Relaxed structures: amorphous SiO2/HfO2 with an oxide layer of 75% Ta and 25% W

Each slab has the added oxide between SiO2 below and HfO2 above. Learned potentials melted, quenched and relaxed it. DFT then relaxed only its middle, for up to 12 steps.

A slab (Hf24O117Si24Ta6W2), relaxed in r2SCAN:
173
Lattice="10.5 0 0 0 10.5 0 0 0 30" pbc="T T F"
O 1.109 0.936 5.239
O 3.78 10.468 5.16
O 9.047 0.356 5.449
O 6.567 9.819 5.419
O 8.426 7.992 5.577
Si 2.573 0.771 5.919
Si 8.095 9.594 5.951
Si 10.237 1.318 6.074
O 10.096 2.97 6.084
O 6.473 6.124 6.076
Si 5.128 10.182 6.084
O 3.135 2.263 6.258
O 8.878 5.301 6.323
Si 7.968 6.648 6.433
O 5.051 3.951 6.603
O 5.435 1.147 6.766
Si 9.962 4.317 7.046
O 4.681 8.892 6.969
Si 4.541 2.48 7.054
Si 5.628 5.337 7.226
O 0.673 5.413 7.325
O 2.347 10.496 7.355
O 10.433 0.871 7.628
O 8.275 9.634 7.564
O 2.32 7.533 7.744
O 4.578 6.407 7.834
O 7.896 7.128 8.002
Si 3.906 7.888 7.983
Si 0.96 6.769 8.219
O 10.276 7.886 8.207
O 6.603 4.826 8.425
Si 1.273 0.52 8.459
O 9.624 3.639 8.493
Si 8.754 8.41 8.515
O 4.354 2.448 8.661
O 1.825 1.885 9.125
Si 7.276 5.988 9.334
O 4.088 8.565 9.43
O 2.725 4.257 9.514
Si 3.106 2.702 9.651
O 1.068 9.991 9.664
O 1.161 6.282 9.758
Si 9.14 3.868 10.018
O 8.556 5.407 10.041
O 8.425 8.673 10.003
O 6.351 6.917 10.174
Si 2.343 5.446 10.515
O 8.061 2.842 10.596
O 3.644 6.354 10.708
Si 3.747 7.959 10.904
O 10.391 3.92 10.997
O 8.196 0.323 11.19
O 3.543 2.374 11.152
Si 1.155 9.584 11.261
O 2.334 8.479 11.411
O 10.244 8.934 11.62
Si 8.65 9.312 11.694
Si 7.681 1.73 11.756
Si 6.324 7.308 11.795
O 4.974 8.2 11.921
O 6.1 1.755 11.983
O 1.933 4.916 11.999
O 1.574 0.284 12.226
O 7.603 8.136 12.223
Si 0.361 4.71 12.324
O 6.221 5.857 12.468
O 10.324 6.239 12.587
Ta 4.401 2.175 12.831
O 8.39 2.138 13.204
O 8.784 9.883 13.368
O 4.047 0.491 13.474
O 10.306 3.917 13.59
O 5.24 3.69 13.691
O 2.689 2.542 13.822
Si 6.188 4.99 13.846
Ta 2.063 0.792 14.059
O 7.727 4.528 14.082
Si 8.874 3.398 14.175
O 1.011 8.444 14.153
O 0.228 1.187 14.339
W 0.143 6.963 14.291
Ta 9.071 0.367 14.868
O 5.597 5.982 14.962
O 9.123 7.125 15.164
O 1.133 5.833 15.262
O 7.217 0.427 15.537
O 9.156 2.858 15.649
O 2.188 0.036 15.762
O 9.69 9.536 15.933
O 5.613 8.782 15.986
Ta 4.841 7.144 16.276
O 3.09 7.711 16.263
O 2.157 3.045 16.92
O 3.634 5.26 16.919
O 7.855 5.653 16.966
Hf 0.893 9.807 17.148
W 6.462 10.239 17.104
O 10.343 1.096 17.207
O 5.627 3.307 17.217
Hf 1.905 6.308 17.215
O 0.459 7.752 17.23
Hf 0.187 3.101 17.288
Hf 8.898 7.322 17.345
O 4.865 0.588 17.361
O 7.626 8.752 17.539
Ta 3.852 3.507 17.793
O 5.383 6.931 18.045
O 7.532 0.809 18.06
Hf 7.218 4.22 18.058
O 0.657 4.998 18.152
O 8.768 3.093 18.404
O 2.283 9.597 18.712
O 10.182 9.759 18.927
O 5.658 9.466 18.963
O 3.346 2.104 19.145
Hf 9.29 1.084 19.19
O 0.501 2.389 19.189
O 9.214 6.497 19.172
O 2.519 6.688 19.203
Hf 3.948 0.192 19.319
O 4.264 4.435 19.367
Hf 4.47 6.395 19.669
O 6.716 5.153 19.774
Hf 0.787 5.711 20.223
O 7.892 0.244 20.464
Hf 0.998 9.522 20.47
Hf 1.769 2.297 20.659
O 2.01 4.26 20.735
Ta 6.585 9.487 20.658
O 2.529 0.385 20.847
Hf 8.158 6.038 20.769
O 7.664 7.938 20.893
O 5.125 0.378 20.982
O 10.463 0.753 20.998
O 9.754 4.649 21.003
O 0.3 7.66 20.971
O 4.93 7.773 21.003
O 1.058 2.474 22.647
O 1.061 5.97 22.645
O 1.06 9.471 22.647
O 6.311 2.474 22.652
O 6.31 5.975 22.653
O 6.313 9.471 22.651
O 3.785 2.476 22.849
O 9.031 2.475 22.84
O 3.784 5.977 22.847
O 9.033 5.977 22.84
O 3.783 9.478 22.849
O 9.035 9.475 22.841
Hf 4.899 0.726 23.14
Hf 10.148 0.726 23.129
Hf 4.899 4.228 23.137
Hf 10.148 4.226 23.127
Hf 4.897 7.728 23.139
Hf 10.149 7.726 23.128
Hf 2.312 2.475 24.233
Hf 7.565 2.473 24.235
Hf 2.311 5.973 24.233
Hf 7.566 5.976 24.234
Hf 2.31 9.474 24.234
Hf 7.567 9.472 24.235
O 1.019 0.725 24.602
O 6.273 0.724 24.609
O 1.018 4.226 24.601
O 6.272 4.228 24.61
O 1.018 7.725 24.602
O 6.271 7.73 24.609
O 3.459 0.726 24.664
O 8.714 0.724 24.656
O 3.46 4.226 24.661
O 8.712 4.226 24.653
O 3.457 7.726 24.662
O 8.714 7.724 24.658

A slab (Hf24O117Si24Ta6W2), relaxed in r2SCAN:
173
Lattice="10.5 0 0 0 10.5 0 0 0 30" pbc="T T F"
O 2.121 7.28 5.248
O 0.8 4.905 5.264
O 0.813 2.128 5.609
O 10.127 7.461 5.619
O 3.674 9.359 5.553
O 4.831 1.484 5.658
O 3.021 3.514 5.725
Si 0.868 6.426 5.832
O 6.137 9.443 5.888
Si 1.425 3.586 6.013
O 0.05 10.174 6.022
Si 4.831 10.38 6.132
Si 3.241 7.932 6.22
Si 4.372 2.923 6.413
O 5.405 4.219 6.398
O 4.287 6.705 6.404
O 6.742 6.724 6.641
Si 9.913 8.779 6.573
Si 0.687 0.964 6.759
O 8.355 8.876 6.803
Si 6.857 8.357 6.885
Si 5.452 5.758 7.011
O 2.126 0.716 7.502
O 1.055 6.288 7.45
O 1.073 3.748 7.588
O 2.691 8.242 7.737
O 4.603 10.493 7.724
O 10.264 1.556 7.983
O 4.023 2.496 7.956
O 0.096 8.623 8.035
Si 1.317 7.613 8.34
Si 3.498 0.993 8.354
O 6.269 8.581 8.37
O 5.309 5.519 8.618
Si 0.381 2.865 8.742
Si 5.706 7.293 9.29
O 9.549 3.379 9.533
O 1.281 7.053 9.844
O 3.506 0.416 9.859
O 1.459 2.528 9.956
O 4.522 8.128 10.045
O 6.991 7 10.225
Si 3.79 9.51 10.631
O 2.35 8.969 11.049
Si 9.3 3.373 11.146
Si 1.822 7.477 11.309
O 8.087 4.369 11.398
Si 1.408 2.885 11.565
O 0.182 3.951 11.773
O 2.879 6.332 11.771
Si 7.254 7.306 11.782
O 9.069 1.947 11.966
O 2.699 3.696 12.031
O 4.51 9.942 11.994
O 8.791 7.501 12.17
O 6.612 8.672 12.325
O 1.064 1.598 12.511
O 6.489 6.075 12.493
O 0.73 7.663 12.468
O 9.904 9.982 12.467
Si 7.152 4.629 12.672
O 6.143 3.377 12.793
Si 2.872 5.109 12.822
Si 10.071 1.034 12.918
Si 9.896 8.432 12.898
Si 5.276 9.078 13.087
O 4.211 4.793 13.671
O 4.477 7.782 13.713
O 1.685 5.562 13.85
Si 5.011 3.407 13.949
O 7.995 4.826 14.028
O 4.274 2.004 14.134
O 2.793 9.937 14.389
O 5.648 9.883 14.423
O 9.723 8.412 14.525
O 9.779 1.099 14.554
Ta 4.057 0.332 15.183
O 5.931 3.737 15.309
O 2.388 3.897 15.446
O 10.02 5.275 15.399
Ta 4.629 7.67 15.624
W 1.248 5.572 15.681
Ta 7.92 5.682 15.736
O 6.289 6.7 15.689
O 3.348 6.477 16.121
O 0.952 7.252 16.345
Ta 9.887 8.508 16.41
Ta 9.578 1.061 16.506
O 3.079 1.27 16.538
O 5.652 1.296 16.455
O 8.05 2.139 16.673
O 8.677 7.073 16.712
O 4.371 9.244 16.663
O 8.486 9.873 16.734
O 0.564 2.166 16.9
W 6.226 2.842 16.915
O 0.533 9.989 16.903
Ta 2.34 2.879 16.982
O 7.595 4.543 17.136
O 1.207 4.713 17.324
O 4.48 3.547 17.435
O 9.53 0.701 18.666
O 9.723 8.551 18.716
O 6.506 3.018 18.81
O 6.117 0.438 18.898
O 2.688 0.51 18.916
O 2.463 3.2 18.937
O 2.605 8.533 18.932
O 6.176 8.454 18.881
O 6.104 5.623 19.033
O 9.637 5.853 18.974
O 9.642 3.391 19.055
O 2.64 5.734 19.09
Hf 4.386 9.767 19.133
Hf 7.841 9.841 19.093
Hf 0.972 9.866 19.088
Hf 4.324 4.685 19.272
Hf 7.975 4.665 19.314
Hf 0.798 4.702 19.382
Hf 9.61 1.961 20.416
Hf 6.14 7.173 20.441
Hf 9.646 7.298 20.417
O 0.826 0.82 20.542
Hf 6.158 1.827 20.467
Hf 2.634 1.85 20.473
Hf 2.63 7.232 20.472
O 7.914 0.774 20.616
O 4.4 0.773 20.676
O 7.907 6.128 20.738
O 4.433 3.318 20.759
O 4.394 6.119 20.776
O 0.855 6.151 20.797
O 4.403 8.635 20.846
O 0.839 8.674 20.836
O 7.952 8.658 20.798
O 0.92 3.341 20.94
O 7.834 3.35 20.916
O 2.64 2.226 22.553
O 6.138 2.228 22.555
O 9.639 2.222 22.557
O 2.64 7.474 22.569
O 6.138 7.475 22.569
O 9.639 7.471 22.568
O 9.642 4.75 22.755
O 2.639 4.752 22.754
O 6.145 4.752 22.759
O 2.64 10 22.756
O 6.143 10 22.759
O 9.64 9.995 22.761
Hf 0.89 3.637 23.039
Hf 4.391 3.64 23.039
Hf 7.892 3.638 23.042
Hf 0.891 8.886 23.052
Hf 4.39 8.887 23.052
Hf 7.889 8.885 23.055
Hf 2.641 0.976 24.138
Hf 6.141 0.976 24.14
Hf 9.641 0.971 24.141
Hf 2.641 6.219 24.148
Hf 9.642 6.218 24.148
Hf 6.142 6.221 24.15
O 0.893 2.266 24.51
O 4.387 2.268 24.51
O 7.886 2.264 24.512
O 0.891 7.513 24.524
O 4.389 7.513 24.524
O 7.886 7.512 24.526
O 0.89 5.072 24.57
O 4.39 5.073 24.568
O 7.896 5.071 24.573
O 0.891 10.328 24.571
O 4.391 10.329 24.569
O 7.891 10.326 24.574

A slab (Hf24O117Si24Ta6W2), relaxed in r2SCAN:
173
Lattice="10.5 0 0 0 10.5 0 0 0 30" pbc="T T F"
O 8.537 1.519 5.26
O 7.627 9.33 5.297
O 7.318 6.586 5.362
O 8.149 4.062 5.535
O 9.685 7.836 5.492
O 0.241 3.421 5.603
O 1.026 5.926 5.766
Si 9.214 2.897 5.919
O 5.529 4.662 5.907
Si 8.112 7.9 5.927
Si 7.677 0.293 5.991
Si 7.079 5.138 6.097
O 2.837 4.144 6.154
Si 0.442 7.311 6.345
O 6.146 0.677 6.425
Si 1.261 4.443 6.404
O 1.574 8.473 6.611
Si 4.309 4.074 6.833
O 4.557 2.524 7.145
O 8.451 0.153 7.409
O 9.367 2.627 7.517
O 7.882 7.853 7.548
Si 5.653 1.527 7.744
O 7.405 5.312 7.689
O 10.353 6.924 7.796
O 3.285 7.091 7.909
O 0.984 4.418 8.024
Si 2.449 8.462 7.995
Si 8.473 1.536 8.277
O 7.002 2.208 8.347
O 4.376 4.827 8.267
O 3.362 9.729 8.342
Si 7.291 6.694 8.537
O 5.745 7.101 8.685
Si 4.351 6.326 8.843
O 4.997 0.878 9.093
Si 0.363 7.237 9.334
O 1.462 8.392 9.264
Si 3.68 0.099 9.641
Si 0.636 4.362 9.565
O 9.06 1.089 9.764
O 9.619 3.862 9.936
O 0.893 5.883 10.035
O 7.835 6.414 10.011
O 2.408 0.995 10.121
O 1.83 3.501 10.168
O 4.034 6.784 10.385
O 9.836 7.768 10.441
O 3.978 9.53 10.805
Si 2.257 2.293 11.109
Si 8.851 6.753 11.232
Si 8.689 3.902 11.298
Si 4.466 8.08 11.309
Si 9.081 0.902 11.402
O 7.056 4.08 11.382
O 6.051 8.344 11.557
O 3.767 2.442 11.685
O 7.875 10.337 11.761
O 9.258 5.328 11.915
O 8.872 2.426 11.98
O 10.385 0.321 12.204
O 1.238 2.472 12.382
O 8.339 7.688 12.415
Si 7.324 8.931 12.353
O 4.861 5.114 12.606
O 3.752 7.72 12.711
Si 6.153 4.155 12.758
O 2.571 0.401 13.035
O 5.727 2.691 13.321
Si 1.009 0.141 13.407
Ta 4.075 1.665 13.397
O 2.087 4.882 13.466
Ta 3.51 6.093 13.662
O 5.098 0.09 13.849
O 0.837 9.067 13.761
O 7.168 4.733 13.927
O 7.068 9.082 13.954
Hf 1.21 3.28 14.193
O 9.782 3.76 14.509
O 3.138 2.587 14.654
O 0.798 1.006 14.877
O 2.299 7.109 14.884
O 4.657 5.914 15.088
Si 1.121 8.158 15.059
W 6.023 9.853 15.266
Ta 8.181 4.096 15.383
O 10.234 7.499 15.554
O 5.151 8.466 15.891
O 7.865 2.401 16.053
O 7.531 10.244 16.208
O 5.135 0.757 16.294
O 1.342 3.958 16.336
O 1.526 9.233 16.255
O 6.509 4.741 16.703
O 9.021 5.19 16.759
Hf 5.348 6.496 16.807
O 7.229 7.255 16.939
Ta 1.148 0.42 16.953
Hf 9.102 7.548 17.136
O 2.714 1.343 17.335
O 3.743 5.027 17.421
O 10.11 1.365 17.459
Hf 8.131 1.134 17.595
W 2.081 4.644 17.771
O 9.29 9.337 18.02
Ta 4.536 1.02 18.069
O 4.128 7.581 18.184
Hf 7.667 5.036 18.293
O 1.272 6.163 18.383
O 6.352 0.305 18.533
O 7.624 2.979 18.628
O 1.207 10.077 18.818
O 9.051 6.544 18.936
O 5.978 6.065 19.02
O 4.816 2.631 19.113
O 2.081 3.462 19.143
O 3.935 10.205 19.176
Ta 4.518 7.033 19.849
O 8.373 0.684 19.92
Hf 9.853 9.836 19.92
O 3.269 5.548 20.293
Hf 1.498 6.578 20.423
Hf 6.742 9.99 20.392
Hf 6.784 2.976 20.457
O 7.875 4.777 20.483
Hf 2.341 10.227 20.539
Hf 3.539 3.267 20.611
O 2.89 8.12 20.571
O 8.227 8.564 20.594
Hf 8.764 6.512 20.877
O 0.201 8.103 20.945
O 5.574 8.3 20.886
O 0.495 0.674 20.968
O 3.193 1.424 21.013
O 5.349 4.253 21.021
O 0.089 5.278 21
O 5.938 1.228 21.079
O 1.737 2.976 22.64
O 6.984 2.981 22.62
O 1.736 6.48 22.643
O 6.983 6.485 22.622
O 1.737 9.983 22.642
O 6.982 9.991 22.618
O 4.455 2.983 22.824
O 9.71 2.978 22.828
O 4.453 6.484 22.82
O 9.71 6.481 22.831
O 4.453 9.984 22.822
O 9.709 9.98 22.826
Hf 0.327 1.229 23.123
Hf 5.572 1.234 23.103
Hf 0.325 4.729 23.125
Hf 5.571 4.734 23.103
Hf 0.326 8.232 23.125
Hf 5.57 8.236 23.101
Hf 2.992 2.98 24.222
Hf 8.232 2.979 24.209
Hf 2.992 6.482 24.223
Hf 8.233 6.482 24.209
Hf 2.992 9.982 24.223
Hf 8.233 9.983 24.207
O 1.696 1.233 24.6
O 4.141 1.231 24.64
O 6.94 1.238 24.579
O 9.382 1.228 24.641
O 1.695 4.731 24.599
O 4.139 4.733 24.638
O 6.939 4.736 24.576
O 9.379 4.729 24.64
O 1.696 8.233 24.6
O 4.14 8.232 24.639
O 6.94 8.241 24.572
O 9.38 8.232 24.642

A slab (Hf24O117Si24Ta6W2), relaxed in r2SCAN:
173
Lattice="10.5 0 0 0 10.5 0 0 0 30" pbc="T T F"
O 0.289 7.352 5.277
O 8.168 8.371 5.275
O 7.539 0.433 5.435
O 5.524 9.154 5.407
O 8.546 5.795 5.485
O 2.95 8.216 5.482
O 7.878 3.098 5.811
Si 9.219 7.242 5.81
Si 7.068 9.426 5.877
O 3.415 0.221 6.137
Si 4.06 9.236 6.136
O 9.895 1.526 6.204
O 10.325 4.081 6.182
Si 1.636 7.568 6.203
Si 8.265 1.59 6.312
O 1.94 2.366 6.33
Si 8.732 4.411 6.303
Si 0.412 2.685 6.747
O 2.099 6.208 6.976
Si 2.875 1.327 7.181
O 9.375 7.399 7.427
O 1.203 8.597 7.393
O 7.112 9.356 7.509
O 4.313 8.902 7.687
O 4.19 2.051 7.827
O 8.316 4.594 7.847
O 7.849 1.303 7.891
O 9.588 9.929 8.141
Si 10.303 8.498 8.19
O 1.874 0.763 8.371
O 0.317 2.795 8.376
O 5.764 4.244 8.376
O 3.12 4.274 8.401
Si 2.657 5.803 8.451
Si 8.041 10.284 8.476
Si 4.426 3.384 8.73
O 3.954 6.67 8.906
Si 7.259 4.307 9.062
Si 4.351 8.212 9.129
Si 0.981 1.717 9.38
O 1.532 5.905 9.649
O 0.154 8.079 9.685
O 5.784 8.315 9.832
O 7.48 10.359 9.949
O 7.607 3.075 10.104
O 7.255 5.574 10.055
O 10.437 0.803 10.204
O 3.359 8.9 10.202
O 4.529 2.872 10.255
O 8.216 7.952 10.409
O 1.745 2.596 10.525
Si 0.544 6.796 10.569
Si 7.005 8.99 10.636
Si 8.143 6.47 11.035
O 9.704 5.975 11.07
O 4.488 0.416 11.465
Si 4.607 2.029 11.63
Si 7.623 2.616 11.676
Si 3.696 9.51 11.672
Si 10.028 0.683 11.77
O 8.55 1.305 11.949
O 1.178 7.412 11.928
O 6.1 2.366 12.21
Si 1.743 2.661 12.159
O 6.771 9.272 12.161
O 10.148 9.642 12.267
O 2.245 9.835 12.284
O 7.314 6.622 12.45
O 0.611 1.566 12.612
O 3.319 2.494 12.551
O 8.387 3.757 12.601
O 4.423 8.414 12.658
Si 1.022 8.848 12.662
O 1.054 3.973 12.882
Ta 6.136 7.845 13.376
Ta 9.85 3.93 13.817
O 1.087 8.587 14.255
O 7.088 8.959 14.598
O 5.633 6.676 14.75
O 9.586 5.393 14.924
O 1.932 0.657 15.039
O 9.737 2.579 14.966
O 9.696 10.347 15.278
W 1.231 9.774 15.717
Ta 8.431 8.992 15.918
O 9.988 7.897 16.284
O 7.474 1.891 16.387
O 7.632 7.329 16.584
Hf 9.432 1.412 16.769
Ta 9.312 6.096 16.823
Hf 5.789 6.388 16.778
O 2.496 9.151 16.773
O 5.149 10.322 16.919
O 4.335 2.43 17.057
O 4.422 4.907 17.063
O 7.859 4.853 17.103
Ta 5.914 1.427 17.282
O 4.428 7.574 17.275
O 0.406 10.496 17.346
O 0.262 2.779 17.362
O 8.044 10.031 17.375
O 0.463 5.433 17.473
W 4.057 3.772 18.395
Hf 4.112 9.149 18.366
O 2.486 2.719 18.5
Ta 0.868 3.955 18.646
O 5.961 3.392 18.692
O 8.967 6.428 18.759
O 9.217 1.154 18.937
O 6.152 6.123 18.889
O 6.334 0.931 19.048
O 2.673 5.063 19.043
O 2.805 0.187 19.097
O 6.085 8.894 19.078
Hf 7.636 4.748 19.212
O 1.816 8.106 19.233
Hf 0.931 9.832 19.176
O 9.554 3.954 19.355
Hf 7.808 9.886 19.529
O 9.682 8.946 19.614
O 4.072 8.196 20.246
O 4.168 3.152 20.289
O 0.947 2.998 20.45
Hf 2.628 1.67 20.485
Hf 2.64 6.699 20.451
Hf 5.914 7.333 20.512
Hf 5.944 2.098 20.642
Hf 9.447 2.238 20.58
Hf 9.383 7.176 20.573
O 7.632 3.228 20.678
O 0.846 0.482 20.913
O 7.689 8.375 20.907
O 7.797 5.855 20.99
O 0.706 6.138 20.959
O 7.797 0.704 21.081
O 4.385 0.767 21.109
O 4.395 5.869 21.079
O 2.549 1.817 22.676
O 6.045 1.813 22.675
O 9.548 1.811 22.674
O 2.541 7.065 22.67
O 6.048 7.062 22.672
O 9.55 7.062 22.672
O 2.546 4.538 22.866
O 6.048 4.537 22.866
O 9.548 4.534 22.862
O 2.548 9.79 22.867
O 6.047 9.787 22.864
O 9.548 9.786 22.863
Hf 0.798 0.406 23.157
Hf 4.298 0.407 23.159
Hf 7.798 0.404 23.157
Hf 0.796 5.656 23.154
Hf 4.297 5.654 23.154
Hf 7.799 5.653 23.155
Hf 2.547 3.071 24.259
Hf 6.047 3.069 24.258
Hf 9.547 3.07 24.257
Hf 2.546 8.319 24.255
Hf 6.047 8.319 24.254
Hf 9.548 8.318 24.255
O 0.798 1.779 24.63
O 4.298 1.779 24.631
O 7.797 1.778 24.626
O 0.797 7.027 24.628
O 4.293 7.029 24.622
O 7.799 7.028 24.624
O 0.795 4.22 24.684
O 4.297 4.221 24.684
O 7.799 4.22 24.685
O 0.796 9.47 24.684
O 4.298 9.469 24.684
O 7.796 9.469 24.683

A slab (Hf24O117Si24Ta6W2), relaxed in r2SCAN:
173
Lattice="10.5 0 0 0 10.5 0 0 0 30" pbc="T T F"
O 8.62 4.161 5.197
O 5.714 4.137 5.389
O 0.747 5.16 5.354
O 2.702 7.331 5.482
O 5.277 7.773 5.668
O 3.892 2.138 5.816
O 7.341 6.293 5.806
Si 7.195 4.681 5.867
Si 10.064 4.243 6.016
O 3.81 9.864 5.994
O 3.202 4.806 6.105
Si 2.022 5.938 6.071
Si 4.367 3.67 6.239
Si 3.845 8.242 6.236
O 0.061 2.708 6.365
Si 6.628 7.547 6.522
O 7.486 8.92 6.454
O 9.301 0.423 6.635
Si 3.911 0.792 6.774
Si 8.727 9.537 7.286
O 7.202 4.192 7.405
O 9.757 8.275 7.368
Si 9.943 1.676 7.489
O 9.688 4.899 7.467
O 1.394 6.51 7.454
O 2.667 0.768 7.785
O 5.21 1.019 7.77
O 4.679 3.568 7.829
O 3.847 7.892 7.84
O 6.277 7.185 8.089
Si 0.535 7.675 8.174
Si 8.517 4.153 8.324
O 8.979 2.593 8.441
O 1.433 8.998 8.418
O 0.371 0.977 8.621
O 8.257 10.079 8.736
Si 1.675 0.043 8.822
Si 5.148 2.332 8.757
Si 4.896 7.31 8.947
O 6.434 2.783 9.639
O 8.328 5.026 9.623
O 0.049 7.088 9.598
O 4.035 1.892 9.834
O 4.473 5.986 9.775
O 4.819 8.395 10.123
O 2.252 0.083 10.342
Si 8.252 10.23 10.353
O 7.099 9.211 10.823
O 2.108 6.089 10.908
Si 3.507 0.886 10.969
O 7.797 1.132 11.013
Si 0.601 6.605 11.04
O 9.676 9.83 11.024
Si 3.636 5.633 11.144
Si 6.982 2.51 11.161
O 3.75 4.04 11.236
Si 8.579 5.032 11.198
Si 5.572 9.147 11.303
O 4.751 10.49 11.48
O 10.115 5.398 11.553
O 8.064 3.596 11.713
O 7.631 6.22 11.756
O 0.556 7.848 12.075
O 5.734 2.556 12.196
O 3.166 1.769 12.28
Si 4.181 3.031 12.42
Si 10.043 9.058 12.422
O 4.16 6.145 12.6
O 5.702 8.407 12.754
O 8.637 8.441 12.938
Ta 7.166 7.317 13.191
O 0.123 9.99 13.595
O 3.974 3.768 13.835
O 6.264 5.645 13.93
Ta 4.173 5.555 14.483
O 2.525 6.504 14.523
O 9.952 1.797 14.686
Si 10.168 0.206 14.988
O 7.838 7.18 14.994
O 0.204 4.629 15.53
O 5.135 7.084 15.521
O 8.665 10.229 15.484
W 6.934 5.782 15.818
O 5.557 4.431 15.91
Ta 1.311 6.03 15.92
O 8.216 4.603 16.017
O 0.081 7.448 15.973
O 7.331 2.041 16.11
Hf 9.59 3.018 16.137
O 2.925 4.695 16.199
O 0.573 10.391 16.287
O 4.165 2.099 16.488
O 3.914 9.472 16.564
O 6.699 9.236 16.743
O 0.977 2.499 16.845
Ta 7.876 0.22 17.122
Ta 5.872 2.787 17.101
W 5.06 8.338 17.071
Ta 2.759 3.051 17.354
O 6.719 6.49 17.45
O 9.224 1.661 17.633
O 1.565 6.508 17.777
O 4.053 7.022 17.815
Hf 0.14 8.002 17.908
O 6.241 1.005 18.11
Hf 0.593 0.812 18.17
O 4.331 3.749 18.394
O 9.149 9.813 18.424
O 6.702 3.78 18.465
O 1.471 9.477 18.6
O 8.894 7.285 18.656
O 2.372 1.691 18.767
O 1.922 4.215 18.82
O 9.097 4.402 18.953
O 5.466 8.899 18.952
Hf 3.372 5.664 19.117
Hf 7.63 5.734 19.218
O 5.426 5.83 19.767
O 0.102 1.869 19.943
O 0.396 7.569 19.991
Hf 5.736 0.458 20.076
Hf 5.532 3.563 20.334
O 4.449 1.885 20.386
O 7.088 1.995 20.439
Hf 9.003 3.093 20.406
O 3.293 7.194 20.413
Hf 8.959 8.57 20.39
Hf 1.815 3.027 20.451
Hf 1.921 8.786 20.471
Hf 5.346 7.767 20.61
O 7.385 7.224 20.657
O 3.577 4.384 20.886
O 7.375 4.505 20.945
O 3.967 9.669 20.923
O 7.23 9.766 20.91
O 0.275 4.171 21.015
O 0.181 9.785 21.023
O 2.01 3.244 22.571
O 5.509 3.249 22.568
O 9.017 3.244 22.57
O 2.013 8.493 22.578
O 5.512 8.498 22.576
O 9.021 8.492 22.579
O 2.009 0.521 22.773
O 5.511 0.523 22.768
O 9.013 0.519 22.772
O 2.012 5.771 22.771
O 5.513 5.775 22.763
O 9.014 5.772 22.768
Hf 0.263 4.659 23.056
Hf 3.763 4.661 23.052
Hf 7.262 4.662 23.051
Hf 0.263 9.907 23.064
Hf 3.759 9.909 23.061
Hf 7.261 9.91 23.06
Hf 2.01 1.998 24.158
Hf 5.51 1.999 24.152
Hf 9.011 1.996 24.157
Hf 2.013 7.244 24.163
Hf 5.514 7.245 24.158
Hf 9.016 7.243 24.162
O 0.26 3.292 24.532
O 3.76 3.294 24.527
O 7.259 3.292 24.522
O 0.266 8.539 24.541
O 3.761 8.541 24.535
O 7.264 8.541 24.532
O 0.259 0.851 24.587
O 3.761 0.853 24.583
O 7.259 0.852 24.581
O 0.262 6.097 24.584
O 3.766 6.098 24.58
O 7.263 6.099 24.579
